Relaxed point defects in Zr26Cu5Pd21Sn26 (R3)

Each is one defect in a periodic cell, named by the atoms that it adds and removes. Nearby atoms may have rearranged, and its site needn't be the most stable one. Unless it was free, the lattice is the bulk crystal's, which may come from another functional.

One Zr vacancy (Cu5Pd21Sn26Zr25), relaxed in r2SCAN:
77
Lattice="-8.0712 4.6599 7.3107 -8.0712 -4.6599 -7.3107 0 -9.3198 7.3107" pbc="T T T"
Cu -8.071 -4.66 -4.57
Zr -8.683 -7.132 -3.694
Zr -5.625 -3.954 -3.694
Zr -9.906 -2.894 -3.694
Sn -8.071 -4.66 -1.867
Sn -6.836 -8.99 -1.826
Sn -12.439 -3.564 -1.826
Sn -4.939 -1.425 -1.826
Cu -7.448 -11.465 -0.922
Pd -8.686 -7.172 -0.928
Pd -5.588 -3.936 -0.928
Pd -9.94 -2.872 -0.928
Cu -14.276 -1.797 -0.922
Cu -2.489 -0.718 -0.922
Zr -9.29 -9.721 -0.017
Zr -6.202 -6.454 -0.004
Zr -10.56 -5.381 -0.004
Zr -3.079 -3.185 -0.017
Zr -7.452 -2.144 -0.004
Zr -11.845 -1.074 -0.017
Sn -7.475 -11.576 1.745
Sn -14.359 -1.718 1.745
Sn -2.38 -0.685 1.745
Sn -4.342 -8.255 1.832
Sn -8.692 -7.18 1.817
Sn -13.049 -6.092 1.832
Sn -5.578 -3.938 1.817
Sn -9.943 -2.862 1.817
Sn -6.823 0.367 1.832
Pd -4.987 -10.761 2.737
Pd -9.296 -9.699 2.725
Pd -6.208 -6.448 2.746
Pd -10.551 -5.38 2.746
Pd -14.897 -4.28 2.737
Pd -3.095 -3.201 2.725
Pd -7.455 -2.152 2.746
Pd -11.823 -1.08 2.725
Pd -4.33 1.061 2.737
Zr -6.832 -8.966 3.647
Zr -12.42 -3.58 3.647
Zr -4.962 -1.433 3.647
Zr -11.177 -7.899 3.652
Zr -3.713 -5.73 3.652
Zr -8.071 -4.66 3.66
Zr -9.323 -0.35 3.652
Sn -9.319 -9.685 5.473
Sn -6.227 -6.429 5.498
Sn -10.526 -5.372 5.498
Sn -3.096 -3.228 5.473
Sn -7.461 -2.178 5.498
Sn -11.799 -1.067 5.473
Sn -13.764 -8.633 5.552
Sn -1.784 -7.604 5.552
Sn -8.665 2.257 5.552
Pd -6.825 -8.953 6.396
Pd -11.194 -7.888 6.385
Pd -3.714 -5.75 6.385
Cu -8.071 -4.66 6.399
Pd -12.412 -3.593 6.396
Pd -4.976 -1.434 6.396
Pd -9.306 -0.341 6.385
Zr -4.301 -8.267 7.306
Zr -8.698 -7.17 7.311
Zr -13.08 -6.122 7.306
Zr -5.584 -3.948 7.311
Zr -9.931 -2.862 7.311
Zr -6.833 0.409 7.306
Sn -11.179 -7.881 9.138
Sn -3.727 -5.741 9.138
Sn -8.071 -4.66 9.102
Sn -9.307 -0.357 9.138
Pd -8.693 -7.161 10.067
Pd -5.594 -3.948 10.067
Pd -9.927 -2.871 10.067
Zr -6.213 -6.45 11.005
Zr -10.55 -5.374 11.005
Zr -7.45 -2.156 11.005
